Relaxed structures: Y2O3

Films of Y2O3 with (001) faces were cut to different thicknesses. Each has the bulk's composition, and bare surfaces. The in-plane lattice was held at the bulk's, and all atoms relaxed.

Y2O3 (Pnma), relaxed in r2SCAN+rVV10:
{"group": "Pnma", "cell": {"a": 5.96, "b": 3.308, "c": 12.857}, "sites": [["O", "4c", 0.0245, 0.25, 0.6088], ["O", "4c", 0.1299, 0.25, 0.2192], ["O", "4c", 0.1382, 0.75, 0.9368], ["Y", "4c", 0.1789, 0.25, 0.8013], ["Y", "4c", 0.2399, 0.75, 0.5503]]}

The (001) surface of Y2O3 (Pnma), 6.4 Å film, relaxed in HSE06:
10
Lattice="5.9548 0 0 0 3.3059 0 0 0 18.1089" pbc="T T F"
O 0.357 0.826 6.529
O 3.279 2.479 6.597
Y 4.382 0.826 7.37
Y 1.313 2.479 7.359
O 5.29 2.479 8.732
O 2.313 2.479 9.377
Y 1.405 0.826 10.739
Y 4.291 2.479 10.75
O 0.302 2.479 11.512
O 3.334 0.826 11.58

The (001) surface of Y2O3 (Pnma), 6.4 Å film, relaxed in PBEsol:
10
Lattice="5.9349 0 0 0 3.297 0 0 0 18.1089" pbc="T T F"
O 0.313 0.824 6.536
O 3.286 2.473 6.607
Y 1.303 2.473 7.331
Y 4.346 0.824 7.453
O 5.324 2.473 8.777
O 2.357 2.473 9.332
Y 1.378 0.824 10.656
Y 4.271 2.473 10.778
O 0.319 2.473 11.502
O 3.281 0.824 11.573

The (001) surface of Y2O3 (Pnma), 6.4 Å film, relaxed in r2SCAN:
10
Lattice="5.9745 0 0 0 3.315 0 0 0 18.1089" pbc="T T F"
O 0.328 0.829 6.524
O 3.302 2.486 6.595
Y 1.315 2.486 7.327
Y 4.382 0.829 7.42
O 5.342 2.486 8.765
O 2.355 2.486 9.344
Y 1.395 0.829 10.689
Y 4.302 2.486 10.782
O 0.315 2.486 11.514
O 3.315 0.829 11.585

The (001) surface of Y2O3 (Pnma), 6.4 Å film, relaxed in r2SCAN+rVV10:
10
Lattice="5.9599 0 0 0 3.3078 0 0 0 18.1089" pbc="T T F"
O 0.3 0.827 6.533
O 3.306 2.481 6.603
Y 1.307 2.481 7.305
Y 4.356 0.827 7.472
O 5.365 2.481 8.795
O 2.385 2.481 9.314
Y 1.376 0.827 10.637
Y 4.287 2.481 10.804
O 0.326 2.481 11.505
O 3.28 0.827 11.576

The (001) surface of Y2O3 (Pnma), 12.8 Å film, relaxed in HSE06:
20
Lattice="5.9548 0 0 0 3.3059 0 0 0 24.5123" pbc="T T F"
O 3.691 2.479 6.494
Y 1.586 2.479 6.637
O 0.39 0.826 6.982
Y 4.301 0.826 7.931
O 2.255 2.479 8.66
O 5.269 2.479 9.235
Y 1.197 0.826 9.792
O 3.091 0.826 10.989
O 0.797 2.479 11.435
Y 4.404 2.479 11.519
Y 1.551 0.826 12.993
O 5.158 0.826 13.077
O 2.864 2.479 13.524
Y 4.758 2.479 14.72
O 0.686 0.826 15.277
O 3.7 0.826 15.853
Y 1.654 2.479 16.581
O 5.565 2.479 17.531
Y 4.369 0.826 17.875
O 2.263 0.826 18.019

The (001) surface of Y2O3 (Pnma), 12.8 Å film, relaxed in PBEsol:
20
Lattice="5.9349 0 0 0 3.297 0 0 0 24.5123" pbc="T T F"
O 3.671 2.473 6.56
Y 1.562 2.473 6.697
O 0.4 0.824 7.184
Y 4.216 0.824 8.052
O 2.272 2.473 8.706
O 5.234 2.473 9.3
Y 1.15 0.824 9.79
O 3.076 0.824 10.973
O 0.798 2.473 11.441
Y 4.384 2.473 11.541
Y 1.551 0.824 12.972
O 5.137 0.824 13.071
O 2.859 2.473 13.539
Y 4.785 2.473 14.723
O 0.701 0.824 15.212
O 3.663 0.824 15.806
Y 1.718 2.473 16.46
O 5.535 2.473 17.328
Y 4.373 0.824 17.816
O 2.264 0.824 17.953

The (001) surface of Y2O3 (Pnma), 12.8 Å film, relaxed in r2SCAN:
20
Lattice="5.9745 0 0 0 3.315 0 0 0 24.5123" pbc="T T F"
O 3.697 2.486 6.506
Y 1.578 2.486 6.646
O 0.399 0.829 7.089
Y 4.271 0.829 7.987
O 2.278 2.486 8.669
O 5.273 2.486 9.264
Y 1.176 0.829 9.78
O 3.1 0.829 10.971
O 0.803 2.486 11.436
Y 4.416 2.486 11.527
Y 1.559 0.829 12.986
O 5.171 0.829 13.077
O 2.874 2.486 13.542
Y 4.798 2.486 14.732
O 0.702 0.829 15.248
O 3.697 0.829 15.844
Y 1.704 2.486 16.526
O 5.576 2.486 17.423
Y 4.396 0.829 17.867
O 2.278 0.829 18.006

The (001) surface of Y2O3 (Pnma), 12.8 Å film, relaxed in r2SCAN+rVV10:
20
Lattice="5.9599 0 0 0 3.3078 0 0 0 24.5123" pbc="T T F"
O 3.678 2.481 6.533
Y 1.559 2.481 6.669
O 0.395 0.827 7.162
Y 4.228 0.827 8.037
O 2.276 2.481 8.687
O 5.251 2.481 9.292
Y 1.154 0.827 9.783
O 3.091 0.827 10.963
O 0.803 2.481 11.441
Y 4.402 2.481 11.536
Y 1.558 0.827 12.977
O 5.157 0.827 13.072
O 2.869 2.481 13.549
Y 4.806 2.481 14.729
O 0.709 0.827 15.221
O 3.684 0.827 15.825
Y 1.732 2.481 16.476
O 5.565 2.481 17.351
Y 4.401 0.827 17.843
O 2.282 0.827 17.979

The (001) surface of Y2O3 (Pnma), 19.2 Å film, relaxed in HSE06:
30
Lattice="5.9548 0 0 0 3.3059 0 0 0 30.9158" pbc="T T F"
O 3.662 2.479 6.444
Y 1.557 2.479 6.589
O 0.364 0.826 6.947
Y 4.268 0.826 7.887
O 2.228 2.479 8.611
O 5.23 2.479 9.191
Y 1.163 0.826 9.737
O 3.04 0.826 10.97
O 0.756 2.479 11.374
Y 4.381 2.479 11.496
Y 1.499 0.826 12.918
O 5.075 0.826 13.008
O 2.736 2.479 13.658
Y 4.775 2.479 14.76
O 0.684 0.826 15.07
O 3.662 0.826 15.846
Y 1.798 2.479 16.156
O 5.714 2.479 17.258
O 2.097 0.826 17.908
Y 4.476 0.826 17.998
Y 1.404 2.479 19.42
O 3.734 2.479 19.542
O 0.062 0.826 19.945
Y 4.14 0.826 21.179
O 2.252 2.479 21.725
O 5.206 2.479 22.305
Y 1.291 0.826 23.029
O 3.342 0.826 23.968
Y 4.535 2.479 24.327
O 0.684 2.479 24.472

The (001) surface of Y2O3 (Pnma), 19.2 Å film, relaxed in PBEsol:
30
Lattice="5.9349 0 0 0 3.297 0 0 0 30.9158" pbc="T T F"
O 3.641 2.473 6.543
Y 1.533 2.473 6.68
O 0.373 0.824 7.178
Y 4.184 0.824 8.041
O 2.244 2.473 8.689
O 5.196 2.473 9.289
Y 1.116 0.824 9.766
O 3.031 0.824 10.979
O 0.763 2.473 11.413
Y 4.362 2.473 11.548
Y 1.505 0.824 12.928
O 5.069 0.824 13.039
O 2.754 2.473 13.673
Y 4.804 2.473 14.782
O 0.703 0.824 15.073
O 3.67 0.824 15.842
Y 1.836 2.473 16.134
O 5.722 2.473 17.243
O 2.102 0.824 17.876
Y 4.472 0.824 17.988
Y 1.395 2.473 19.368
O 3.73 2.473 19.503
O 0.064 0.824 19.936
Y 4.083 0.824 21.149
O 2.229 2.473 21.627
O 5.212 2.473 22.226
Y 1.217 0.824 22.875
O 3.341 0.824 23.738
Y 4.501 2.473 24.235
O 0.674 2.473 24.372

The (001) surface of Y2O3 (Pnma), 19.2 Å film, relaxed in r2SCAN:
30
Lattice="5.9745 0 0 0 3.315 0 0 0 30.9158" pbc="T T F"
O 3.666 2.486 6.46
Y 1.548 2.486 6.6
O 0.372 0.829 7.056
Y 4.237 0.829 7.947
O 2.25 2.486 8.623
O 5.233 2.486 9.223
Y 1.141 0.829 9.727
O 3.052 0.829 10.951
O 0.765 2.486 11.378
Y 4.392 2.486 11.507
Y 1.513 0.829 12.91
O 5.1 0.829 13.014
O 2.764 2.486 13.653
Y 4.818 2.486 14.767
O 0.703 0.829 15.069
O 3.691 0.829 15.847
Y 1.831 2.486 16.149
O 5.752 2.486 17.263
O 2.113 0.829 17.902
Y 4.5 0.829 18.006
Y 1.405 2.486 19.409
O 3.753 2.486 19.538
O 0.065 0.829 19.964
Y 4.128 0.829 21.189
O 2.246 2.486 21.693
O 5.237 2.486 22.293
Y 1.25 0.829 22.969
O 3.36 0.829 23.86
Y 4.536 2.486 24.316
O 0.679 2.486 24.455

The (001) surface of Y2O3 (Pnma), 19.2 Å film, relaxed in r2SCAN+rVV10:
30
Lattice="5.9599 0 0 0 3.3078 0 0 0 30.9158" pbc="T T F"
O 3.649 2.481 6.505
Y 1.531 2.481 6.64
O 0.369 0.827 7.142
Y 4.196 0.827 8.013
O 2.248 2.481 8.658
O 5.214 2.481 9.267
Y 1.12 0.827 9.746
O 3.047 0.827 10.957
O 0.768 2.481 11.4
Y 4.38 2.481 11.533
Y 1.518 0.827 12.916
O 5.096 0.827 13.028
O 2.775 2.481 13.658
Y 4.829 2.481 14.774
O 0.714 0.827 15.071
O 3.694 0.827 15.845
Y 1.849 2.481 16.142
O 5.755 2.481 17.258
O 2.116 0.827 17.888
Y 4.498 0.827 18
Y 1.4 2.481 19.383
O 3.748 2.481 19.516
O 0.067 0.827 19.959
Y 4.1 0.827 21.17
O 2.234 2.481 21.648
O 5.228 2.481 22.258
Y 1.216 0.827 22.902
O 3.349 0.827 23.773
Y 4.511 2.481 24.276
O 0.669 2.481 24.411
